Relaxed structures from a DFT study of an O vacancy near the interface of amorphous HfO2 on amorphous InGa3Zn2O8

They can include metastable forms and reference structures, such as a clean host or a free molecule. Learned potentials proposed many of the starting structures, and made any amorphous part.

A reaction's end (Ga30HHf40In10O159Zn20, charge +1), relaxed in r2SCAN:
260
Lattice="11 0 0 0 11 0 0 0 25.96" pbc="T T T"
H 8.069 3.343 0.061
O 6.35 8.258 0.092
Ga 0.88 4.86 0.187
O 0.742 1.358 0.399
Ga 1.814 9.314 0.591
O 4.282 10.955 0.617
O 4.556 5.706 0.72
O 0.507 8.033 0.811
O 3.469 8.431 0.908
O 10.249 5.833 0.985
Zn 4.851 1.797 1.083
In 9.873 2.461 1.238
O 7.722 10.26 1.172
Zn 7.612 1.181 1.323
O 1.844 5.504 1.662
O 7.207 5.773 1.744
Zn 7.012 7.84 1.905
In 9.756 9.82 1.861
O 1.047 10.343 1.941
O 6.304 2.651 2.105
Ga 4.51 9.786 2.108
Ga 1.461 1.248 2.176
O 3.203 1.999 2.212
Zn 5.703 4.537 2.159
Ga 0.54 6.762 2.274
O 8.923 7.876 2.316
O 0.651 3.027 2.417
In 3.483 6.745 2.496
O 9.518 0.809 2.56
Ga 8.915 5.609 2.584
Zn 2.622 3.803 2.749
O 9.056 3.751 2.793
O 5.234 8.061 2.88
O 5.706 0.073 2.959
O 1.745 7.854 3.125
O 4.218 4.888 3.391
O 3.33 10.13 3.482
O 10.6 5.869 3.596
Zn 7.6 2.791 3.668
Zn 4.05 0.964 3.778
Ga 1.497 9.637 3.764
Ga 0.091 4.076 3.898
O 10.366 9.586 4.011
O 1.221 0.727 4.096
O 8.159 6.108 4.291
Ga 6.75 10.699 4.386
In 9.077 7.97 4.522
In 10.131 0.762 4.582
O 1.855 4.295 4.571
Ga 5.475 7.918 4.745
O 7.117 8.932 4.651
O 8.027 1.011 4.911
O 3.467 6.882 4.894
O 6.578 3.6 5.049
O 10.307 2.924 5.096
Ga 3.425 5.039 5.194
O 3.686 2.015 5.279
Ga 7.217 5.204 5.548
O 1.632 9.292 5.62
O 5.913 6.464 5.733
O 5.876 0.24 5.935
In 1.921 1.276 6.047
Ga 2.772 8.006 6.15
Zn 5.086 2.927 6.17
O 4.584 8.695 6.347
O 9.736 7.913 6.491
O 10.849 0.32 6.591
Zn 0.046 9.299 6.729
Ga 7.447 1.082 6.753
Ga 10.471 3.405 6.849
O 4.081 4.537 6.859
Ga 4.756 10.392 7.095
O 7.948 5.185 7.266
O 10.542 5.156 7.321
O 3.051 0.028 7.403
O 1.086 2.669 7.356
Zn 5.656 7.227 7.435
O 6.332 2.322 7.557
O 9.112 2.316 7.594
Ga 9.125 6.613 7.638
O 2.048 7.429 7.736
O 8.335 10.751 7.765
Ga 9.935 0.639 8.227
O 7.41 7.639 8.247
Zn 0.939 5.885 8.306
O 5.805 10.419 8.587
In 7.704 3.602 8.672
O 0.414 9.831 8.684
Ga 4.217 4.661 8.795
Ga 7.456 9.422 8.848
O 4.556 6.649 8.904
Ga 2.221 10.344 8.91
Zn 1.794 2.656 9.058
Zn 5.487 1.517 9.167
O 3.798 2.858 9.163
O 10.212 6.915 9.227
Ga 2.866 7.391 9.469
O 6.028 4.618 9.601
O 2.383 5.46 9.617
O 3.487 9.178 9.576
O 1.981 0.774 10
Ga 10.727 8.703 10.026
O 9.928 1.014 10.062
O 7.19 2.045 10.08
O 8.949 9.348 10.128
In 6.346 6.644 10.19
O 8.872 4.167 10.45
O 6.431 8.84 10.481
O 1.355 7.851 10.609
Ga 9.566 5.878 10.685
Ga 4.873 9.881 10.694
O 4.883 0.7 10.793
O 1.137 3.143 10.784
Ga 8.311 0.925 11.011
Zn 0.512 0.462 11.164
In 3.364 1.995 11.213
O 8.162 6.868 11.198
Ga 1.857 4.808 11.424
Zn 7.219 3.472 11.541
O 3.556 4.025 11.697
O 10.989 5.336 11.691
Ga 7.957 8.811 11.684
O 5.095 6.694 11.868
O 0.092 9.62 11.857
In 10.27 3.14 12.002
O 7.696 10.682 12.216
O 4.51 9.364 12.403
O 8.352 2.101 12.501
Ga 4.754 5.07 12.516
Ga 1.152 8.061 12.494
O 2.118 6.343 12.822
O 2.846 0.961 12.943
O 0.001 1.304 12.851
O 6.245 4.121 12.987
Zn 5.697 8.061 13.199
O 1.306 3.759 13.34
O 10.598 7.434 13.404
O 7.595 8.26 13.381
Zn 10.36 10.407 13.463
Zn 3.461 10.23 13.643
O 9.713 4.201 13.794
Hf 0.244 5.541 13.858
Hf 7.421 0.811 14.075
Hf 1.595 1.986 14.085
O 2.117 8.631 14.068
O 4.289 5.247 14.36
Zn 8.936 7.495 14.521
O 5.742 2.021 14.697
Hf 3.179 6.925 14.698
O 8.906 10.674 14.738
Hf 5.7 4.008 15.041
O 4.918 7.946 14.977
O 0.479 10.719 15.069
O 8.494 2.142 15.328
O 6.113 10.613 15.279
O 1.655 5.68 15.355
O 3.081 2.497 15.485
O 3.283 10.599 15.539
O 7.285 5.069 15.6
O 10.058 5.97 15.603
O 0.475 2.115 15.778
Hf 9.098 4.114 15.77
Hf 9.944 0.835 16.102
Hf 4.603 0.993 16.093
O 7.953 7.91 16.14
Hf 1.568 9.447 16.143
Hf 6.162 8.855 16.419
O 2.704 7.658 16.606
O 10.992 8.108 16.717
O 5.395 3.921 17.042
O 10.944 4.1 17.005
Hf 1.838 2.985 17.138
Hf 0.676 6.204 17.057
O 10.075 10.379 17.517
O 5.918 1.179 17.624
O 5.48 7.155 17.551
O 8.435 4.253 17.7
Hf 9.125 8.486 17.731
Hf 6.833 5.59 17.804
O 3.467 1.846 17.877
O 9.508 1.817 17.89
O 7.471 9.679 17.923
O 2.116 10.095 17.901
O 2.166 4.815 18.006
O 4.932 9.674 17.953
Hf 3.69 8.041 18.427
O 1.018 1.82 18.593
O 8.237 6.827 18.658
Hf 5.242 2.815 18.801
Hf 10.063 3.63 18.851
O 10.758 5.747 18.886
O 1.659 7.496 18.986
Hf 6.366 10.901 19.213
Hf 10.02 0.401 19.262
Hf 2.618 0.496 19.297
O 6.081 4.714 19.442
O 10.137 8.427 19.544
O 3.83 6.409 19.662
O 6.883 2.062 19.793
Hf 1.773 5.599 19.911
O 4.569 0.916 20.001
O 3.228 9.385 20.101
O 8.32 10.783 20.139
O 8.845 4.522 20.211
O 0.73 10.773 20.175
O 0.693 3.898 20.338
O 4.108 3.433 20.403
Hf 9.472 6.503 20.402
O 9.773 2.086 20.486
Hf 0.984 8.756 20.489
O 6.112 9.734 20.961
O 2.286 1.579 21.145
Hf 7.639 3.261 21.2
Hf 4.715 5.29 21.171
O 0.411 6.801 21.26
O 8.042 7.672 21.284
Hf 0.486 2.293 21.526
O 2.643 5.585 21.75
Hf 8.074 9.609 21.815
Hf 4.352 9.031 21.865
Hf 4.104 1.981 21.961
O 6.621 4.849 21.975
O 5.286 7.154 21.989
O 10.201 9.493 21.951
O 2.269 8.45 22.184
O 6.16 2.098 22.427
O 9.158 5.679 22.407
O 4.2 10.948 22.54
O 4.219 3.938 22.89
Hf 7.234 6.617 22.878
O 8.578 2.873 22.992
O 0.383 3.502 23.105
Hf 1.617 6.763 23.07
O 0.359 0.942 23.262
O 7.215 8.6 23.492
O 8.592 10.783 23.551
Hf 10.614 10.136 23.75
Hf 9.649 4.412 23.874
O 3.096 1.689 23.991
O 0.272 8.183 23.952
O 4.343 8.927 24.04
Hf 6.922 2.111 24.218
O 5.789 5.944 24.425
O 3.106 6.365 24.406
O 0.316 5.791 24.519
Hf 3.813 10.838 24.568
O 6.152 0.306 24.699
Hf 1.23 2.206 24.665
O 8.519 6.365 24.681
Hf 4.137 4.459 24.777
O 1.895 10.211 24.949
Hf 7.442 9.807 25.145
O 7.913 3.857 25.19
O 5.382 2.912 25.318
O 2.32 3.838 25.431
Hf 10.166 7.331 25.403
Hf 4.614 7.432 25.363
O 10.656 3.528 25.534
O 9.527 9.335 25.476
Zn 7.108 5.607 25.832

A reaction's end (Ga30HHf40In10O159Zn20, charge +1), relaxed in r2SCAN:
260
Lattice="11 0 0 0 11 0 0 0 25.96" pbc="T T T"
O 0.821 1.214 0.248
O 6.319 8.556 0.226
O 4.286 0.043 0.479
H 8.929 0.259 0.636
Ga 0.757 4.55 0.603
Ga 1.81 9.273 0.65
O 4.548 5.773 0.751
Zn 4.507 1.977 0.936
O 3.507 8.499 0.895
O 10.268 5.818 1.034
O 0.302 8.203 0.959
O 8.419 10.512 1.003
In 9.305 2.564 1.175
Zn 7.048 1.143 1.35
O 1.865 5.659 1.677
O 7.197 5.771 1.739
Zn 6.979 7.777 1.917
Ga 4.647 9.808 1.948
O 1.277 10.36 2.04
Ga 1.117 1.337 2.077
Zn 5.638 4.574 2.114
In 10.072 9.749 2.085
O 2.974 2.024 2.153
O 5.962 2.64 2.231
O 0.629 3.344 2.206
Ga 0.583 6.85 2.343
O 8.853 7.917 2.414
O 10.241 0.973 2.492
In 3.516 6.758 2.508
Ga 8.9 5.732 2.633
O 6.158 10.806 2.552
Zn 2.619 3.825 2.818
O 9.017 3.851 2.872
O 5.237 8.015 2.896
O 1.841 7.985 3.096
O 4.197 4.891 3.426
O 3.679 10.224 3.498
Zn 7.486 2.838 3.61
O 10.596 5.985 3.633
Zn 3.726 1.136 3.735
Ga 0.033 4.161 3.843
Ga 1.853 9.769 3.801
O 1.395 0.731 4.192
O 10.173 9.699 4.18
O 8.134 6.15 4.344
Ga 6.731 10.698 4.275
In 10.2 0.83 4.607
O 1.794 4.334 4.571
In 8.944 8.046 4.629
O 8.037 1.016 4.778
Ga 5.416 7.907 4.762
O 7.013 8.963 4.769
O 3.427 6.874 4.917
O 10.376 2.954 5.069
O 6.617 3.606 5.097
Ga 3.386 5.028 5.221
O 3.655 2.195 5.264
Ga 7.203 5.228 5.588
O 1.675 9.297 5.599
O 5.808 0.329 5.762
O 5.868 6.454 5.757
In 1.939 1.409 6.131
Zn 5.1 2.983 6.184
Ga 2.75 7.979 6.192
O 4.547 8.703 6.353
O 9.733 7.972 6.538
O 10.899 0.403 6.627
Ga 7.414 1.092 6.636
Zn 0.05 9.371 6.679
Ga 10.468 3.48 6.824
O 4.051 4.556 6.888
Ga 4.761 10.434 6.987
O 7.947 5.209 7.295
O 10.54 5.231 7.275
O 3.076 0.085 7.386
O 1.092 2.809 7.388
Zn 5.633 7.258 7.448
O 6.339 2.303 7.528
O 9.117 2.383 7.552
Ga 9.127 6.645 7.655
O 8.338 10.794 7.666
O 2.028 7.419 7.762
Ga 9.894 0.714 8.196
O 7.402 7.665 8.218
Zn 0.928 5.873 8.335
O 5.84 10.46 8.45
In 7.686 3.603 8.666
O 0.452 9.811 8.658
Ga 4.194 4.663 8.817
Ga 7.452 9.457 8.782
O 4.539 6.66 8.916
Ga 2.238 10.361 8.884
Zn 5.492 1.476 9.127
Zn 1.778 2.682 9.094
O 3.795 2.846 9.162
O 10.211 6.917 9.246
Ga 2.856 7.397 9.486
O 6.011 4.622 9.595
O 2.375 5.448 9.634
O 3.491 9.188 9.56
O 1.976 0.784 9.986
O 9.913 1.029 10.034
Ga 10.728 8.714 9.998
O 7.173 2.047 10.065
O 8.932 9.38 10.073
In 6.333 6.651 10.176
O 6.405 8.863 10.426
O 8.852 4.172 10.45
O 1.358 7.85 10.614
Ga 9.552 5.879 10.697
Ga 4.842 9.854 10.726
O 4.884 0.665 10.754
O 1.115 3.143 10.811
Ga 8.297 0.925 10.989
Zn 0.499 0.46 11.139
In 3.388 1.979 11.2
O 8.149 6.893 11.166
Zn 7.217 3.47 11.545
Ga 1.85 4.799 11.456
Ga 7.933 8.832 11.634
O 3.556 4.01 11.698
O 10.968 5.333 11.706
O 0.066 9.607 11.826
O 5.103 6.676 11.87
In 10.259 3.131 12.012
O 7.656 10.688 12.182
O 4.492 9.335 12.423
O 8.356 2.089 12.484
Ga 4.761 5.051 12.518
Ga 1.139 8.046 12.49
O 0.017 1.287 12.844
O 2.104 6.326 12.82
O 2.868 0.954 12.935
O 6.238 4.089 13.001
Zn 5.703 8.038 13.205
O 1.305 3.762 13.347
O 7.593 8.275 13.338
O 10.59 7.429 13.416
Zn 10.361 10.392 13.443
Zn 3.436 10.209 13.657
O 9.703 4.179 13.802
Hf 0.222 5.529 13.873
Hf 7.404 0.79 14.061
Hf 1.614 1.987 14.07
O 2.107 8.608 14.061
O 4.276 5.223 14.356
Zn 8.931 7.528 14.496
O 5.731 1.993 14.704
Hf 3.169 6.903 14.695
O 8.89 10.647 14.7
O 4.915 7.912 14.972
Hf 5.667 3.975 15.063
O 0.458 10.657 15.057
O 8.488 2.112 15.305
O 6.103 10.583 15.271
O 1.645 5.663 15.355
O 3.091 2.483 15.489
O 3.254 10.581 15.546
O 7.259 5.027 15.62
O 10.046 5.931 15.617
O 0.492 2.063 15.756
Hf 9.079 4.084 15.778
Hf 9.94 0.798 16.066
Hf 4.597 0.952 16.098
O 7.952 7.887 16.112
Hf 1.547 9.405 16.155
Hf 6.152 8.82 16.415
O 2.711 7.635 16.601
O 10.991 8.056 16.721
O 10.936 4.046 17.002
Hf 1.828 2.928 17.142
O 5.374 3.895 17.07
Hf 0.667 6.151 17.068
O 10.068 10.329 17.474
O 5.918 1.154 17.618
O 5.48 7.121 17.557
O 8.42 4.208 17.712
Hf 9.116 8.435 17.721
O 9.514 1.781 17.846
Hf 6.814 5.537 17.825
O 3.461 1.801 17.885
O 7.461 9.629 17.912
O 4.918 9.651 17.929
O 2.107 10.03 17.918
O 2.16 4.76 18
Hf 3.686 8.004 18.429
O 1.007 1.728 18.575
O 8.226 6.778 18.652
Hf 5.229 2.763 18.822
Hf 10.052 3.585 18.856
O 10.746 5.689 18.892
O 1.659 7.434 18.984
Hf 10.065 0.369 19.207
Hf 6.375 10.872 19.197
Hf 2.635 0.436 19.311
O 6.11 4.641 19.485
O 10.132 8.362 19.523
O 3.833 6.353 19.657
O 6.878 2 19.797
Hf 1.766 5.539 19.913
O 4.576 0.875 20.003
O 3.252 9.349 20.103
O 8.359 10.73 20.086
O 8.851 4.478 20.238
O 0.737 10.723 20.186
O 0.707 3.825 20.314
O 9.788 2.028 20.433
O 4.119 3.394 20.445
Hf 9.463 6.457 20.414
Hf 0.976 8.698 20.494
O 6.117 9.71 20.933
O 2.299 1.53 21.136
Hf 7.582 3.25 21.191
Hf 4.692 5.266 21.195
O 0.407 6.728 21.259
O 8.011 7.622 21.271
Hf 0.477 2.208 21.503
O 2.64 5.525 21.75
Hf 8.1 9.565 21.731
Hf 4.367 9.01 21.869
O 10.275 9.322 21.905
Hf 4.094 1.972 22.011
O 6.582 4.83 22.034
O 5.25 7.131 22.004
O 2.281 8.39 22.166
O 9.093 5.678 22.434
O 6.118 2.106 22.473
O 4.213 10.935 22.597
O 8.576 2.822 22.912
Hf 7.22 6.603 22.897
O 4.174 3.942 22.961
O 0.328 3.437 23.063
Hf 1.601 6.687 23.086
O 0.391 0.868 23.228
O 7.076 8.643 23.426
O 8.658 10.687 23.392
Hf 10.687 10.017 23.68
Hf 9.637 4.372 23.865
O 3.045 1.681 23.991
O 0.408 8.105 24.001
O 4.332 8.944 24.058
Hf 6.928 2.369 24.262
O 0.242 5.694 24.441
O 3.125 6.425 24.44
O 5.82 6.005 24.492
Hf 1.159 2.231 24.633
Hf 3.568 10.78 24.552
O 8.477 6.511 24.716
Hf 4.01 4.537 24.823
O 1.769 10.059 24.939
Hf 7.596 9.772 25.003
O 7.986 3.896 25.08
O 6.764 0.621 25.197
O 9.509 9.157 25.208
O 5.306 3.045 25.399
Hf 10.224 7.211 25.379
Hf 4.697 7.48 25.363
O 2.25 3.828 25.532
O 10.564 3.423 25.588
Zn 7.194 5.471 25.828

A reaction's end (Ga30HHf40In10O159Zn20, charge +1), relaxed in r2SCAN:
260
Lattice="11 0 0 0 11 0 0 0 25.96" pbc="T T T"
O 6.271 8.474 0.172
O 0.955 1.288 0.292
O 4.301 0.001 0.487
Ga 1.776 9.267 0.627
Ga 0.772 4.431 0.732
O 4.512 5.765 0.732
In 8.926 2.823 0.812
Zn 4.587 1.953 0.928
O 0.365 8.101 0.939
O 3.454 8.472 0.899
O 10.324 5.743 1.002
O 8.01 10.209 1.269
Zn 7.114 0.951 1.376
O 7.18 5.817 1.727
O 1.885 5.565 1.778
Zn 7.038 7.874 1.884
In 9.933 9.675 1.889
Ga 4.541 9.778 1.996
O 1.168 10.337 1.99
H 9.385 1.246 2.119
Ga 1.212 1.32 2.118
O 6.066 2.689 2.115
Zn 5.647 4.606 2.066
O 3.092 1.963 2.2
O 0.712 3.249 2.303
Ga 0.574 6.785 2.34
O 8.936 7.753 2.388
O 10.166 0.815 2.51
In 3.498 6.753 2.509
Ga 8.89 5.691 2.632
O 8.923 3.81 2.695
O 5.834 0.048 2.78
Zn 2.75 3.723 2.922
O 5.24 8.05 2.864
O 1.785 7.921 3.139
O 4.261 4.907 3.45
O 3.506 10.136 3.496
Zn 7.459 2.87 3.571
O 10.614 5.877 3.633
Zn 4.06 1.007 3.671
Ga 1.673 9.716 3.768
Ga 0.174 4.126 3.905
O 10.263 9.618 4.048
O 1.278 0.752 4.123
Ga 6.769 10.674 4.312
O 8.175 6.096 4.367
In 9.033 7.989 4.584
In 10.183 0.739 4.654
O 1.899 4.273 4.664
Ga 5.44 7.901 4.731
O 7.078 8.917 4.655
O 8.067 0.986 4.785
O 3.459 6.908 4.904
O 10.342 2.939 5.03
O 6.64 3.557 5.118
O 3.741 2.049 5.203
Ga 3.476 5.079 5.24
Ga 7.207 5.196 5.591
O 1.657 9.326 5.61
O 5.877 6.441 5.731
O 5.889 0.268 5.834
In 1.988 1.353 6.039
Zn 5.096 2.927 6.182
Ga 2.774 8.028 6.167
O 4.589 8.706 6.343
O 9.754 7.93 6.522
O 10.898 0.341 6.629
Ga 7.463 1.107 6.664
Zn 0.072 9.309 6.736
Ga 10.48 3.425 6.799
O 4.104 4.527 6.888
Ga 4.789 10.42 7.032
O 1.102 2.717 7.333
O 7.938 5.195 7.305
O 10.543 5.171 7.288
O 3.091 0.066 7.38
Zn 5.655 7.24 7.433
O 6.343 2.291 7.545
O 9.112 2.332 7.528
Ga 9.128 6.62 7.65
O 2.049 7.421 7.731
O 8.344 10.765 7.69
Ga 9.915 0.665 8.208
O 7.415 7.655 8.214
Zn 0.94 5.87 8.302
O 5.833 10.434 8.52
In 7.699 3.587 8.671
O 0.456 9.804 8.678
Ga 4.216 4.651 8.822
Ga 7.464 9.438 8.806
O 4.558 6.649 8.903
Ga 2.249 10.357 8.882
Zn 5.497 1.481 9.149
Zn 1.786 2.662 9.051
O 3.798 2.841 9.156
O 10.224 6.901 9.23
Ga 2.866 7.389 9.467
O 6.025 4.607 9.614
O 2.386 5.448 9.611
O 3.497 9.179 9.558
O 1.979 0.778 9.975
O 9.92 1.016 10.036
Ga 10.739 8.696 10.015
O 7.187 2.036 10.071
O 8.95 9.356 10.089
In 6.34 6.64 10.185
O 8.868 4.156 10.446
O 6.425 8.842 10.446
O 1.367 7.834 10.609
Ga 9.565 5.865 10.684
Ga 4.863 9.858 10.709
O 4.879 0.673 10.771
O 1.129 3.14 10.775
Ga 8.309 0.919 11.002
Zn 0.51 0.448 11.136
In 3.369 1.981 11.2
O 8.164 6.873 11.166
Ga 1.855 4.795 11.431
Zn 7.217 3.465 11.546
O 3.56 4.014 11.685
O 10.981 5.324 11.695
Ga 7.952 8.813 11.652
O 0.085 9.6 11.834
O 5.103 6.676 11.872
In 10.269 3.129 12.006
O 7.681 10.674 12.194
O 4.51 9.341 12.412
O 8.352 2.088 12.491
Ga 4.755 5.053 12.522
Ga 1.15 8.037 12.491
O 0.004 1.284 12.824
O 2.114 6.318 12.821
O 2.849 0.94 12.926
O 6.24 4.097 12.999
Zn 5.708 8.041 13.206
O 1.3 3.738 13.331
O 10.598 7.417 13.405
O 7.603 8.251 13.35
Zn 10.366 10.394 13.446
Zn 3.451 10.208 13.646
O 9.706 4.18 13.799
Hf 0.234 5.521 13.864
Hf 7.408 0.791 14.068
Hf 1.594 1.962 14.075
O 2.112 8.609 14.06
O 4.28 5.224 14.363
Zn 8.933 7.493 14.51
O 5.73 2.001 14.706
Hf 3.172 6.906 14.702
O 8.905 10.658 14.708
O 4.916 7.919 14.975
O 0.492 10.716 15.045
Hf 5.686 3.985 15.059
O 8.477 2.121 15.313
O 6.111 10.59 15.274
O 1.645 5.661 15.357
O 3.071 2.467 15.482
O 3.275 10.571 15.539
O 7.272 5.04 15.615
O 10.044 5.945 15.604
O 0.456 2.117 15.751
Hf 9.089 4.09 15.78
Hf 9.94 0.821 16.075
Hf 4.595 0.962 16.098
O 7.943 7.896 16.123
Hf 1.549 9.424 16.145
Hf 6.148 8.832 16.425
O 2.7 7.644 16.603
O 10.984 8.08 16.705
O 10.931 4.078 17.011
Hf 1.822 2.96 17.132
O 5.378 3.917 17.068
Hf 0.661 6.176 17.063
O 10.073 10.349 17.473
O 5.911 1.163 17.622
O 5.473 7.131 17.558
O 8.421 4.23 17.713
Hf 9.111 8.461 17.719
Hf 6.812 5.552 17.824
O 3.46 1.829 17.876
O 9.5 1.797 17.854
O 4.919 9.658 17.944
O 7.463 9.656 17.921
O 2.107 10.057 17.901
O 2.153 4.792 17.998
Hf 3.674 8.022 18.433
O 1.01 1.767 18.559
O 8.214 6.804 18.66
Hf 5.222 2.779 18.817
Hf 10.051 3.605 18.861
O 10.735 5.724 18.89
O 1.646 7.471 18.988
Hf 10.023 0.375 19.22
Hf 6.365 10.889 19.218
Hf 2.624 0.465 19.294
O 6.125 4.65 19.494
O 10.115 8.403 19.524
O 3.822 6.374 19.654
O 6.868 2.026 19.799
Hf 1.745 5.571 19.907
O 4.564 0.897 19.997
O 3.234 9.379 20.099
O 8.333 10.757 20.124
O 8.857 4.503 20.245
O 0.718 10.761 20.172
O 0.702 3.847 20.309
O 9.788 2.045 20.428
O 4.115 3.423 20.439
Hf 9.436 6.5 20.411
Hf 0.953 8.738 20.499
O 6.102 9.749 20.968
O 2.295 1.546 21.122
Hf 7.54 3.315 21.174
Hf 4.665 5.295 21.207
O 0.377 6.762 21.253
O 8.003 7.684 21.288
Hf 0.475 2.216 21.488
O 2.617 5.564 21.743
Hf 8.089 9.612 21.806
Hf 4.342 9.05 21.869
O 10.256 9.387 21.926
Hf 4.073 1.999 22.008
O 6.547 4.871 22.043
O 5.235 7.175 22.003
O 2.243 8.44 22.165
O 9.041 5.715 22.431
O 6.096 2.116 22.46
O 4.195 10.965 22.604
O 8.528 2.871 22.909
O 4.14 3.965 22.948
Hf 7.188 6.67 22.907
O 0.314 3.456 23.036
Hf 1.572 6.729 23.071
O 0.392 0.895 23.231
O 7.105 8.685 23.492
O 8.688 10.688 23.502
Hf 10.681 10.064 23.725
Hf 9.657 4.403 23.806
O 3.044 1.71 23.986
O 0.355 8.139 24
O 4.278 8.959 24.048
Hf 6.886 2.373 24.239
O 0.19 5.734 24.337
O 3.079 6.425 24.424
O 5.778 6.014 24.468
Hf 1.162 2.25 24.637
Hf 3.558 10.804 24.559
O 8.455 6.587 24.734
Hf 3.977 4.552 24.822
O 1.75 10.087 24.934
O 7.978 3.941 25.117
O 6.729 0.626 25.169
Hf 7.623 9.802 25.16
O 5.29 3.053 25.36
Hf 10.234 7.2 25.386
Hf 4.648 7.494 25.351
O 9.598 9.271 25.425
O 2.222 3.855 25.538
O 10.563 3.438 25.557
Zn 7.146 5.579 25.812
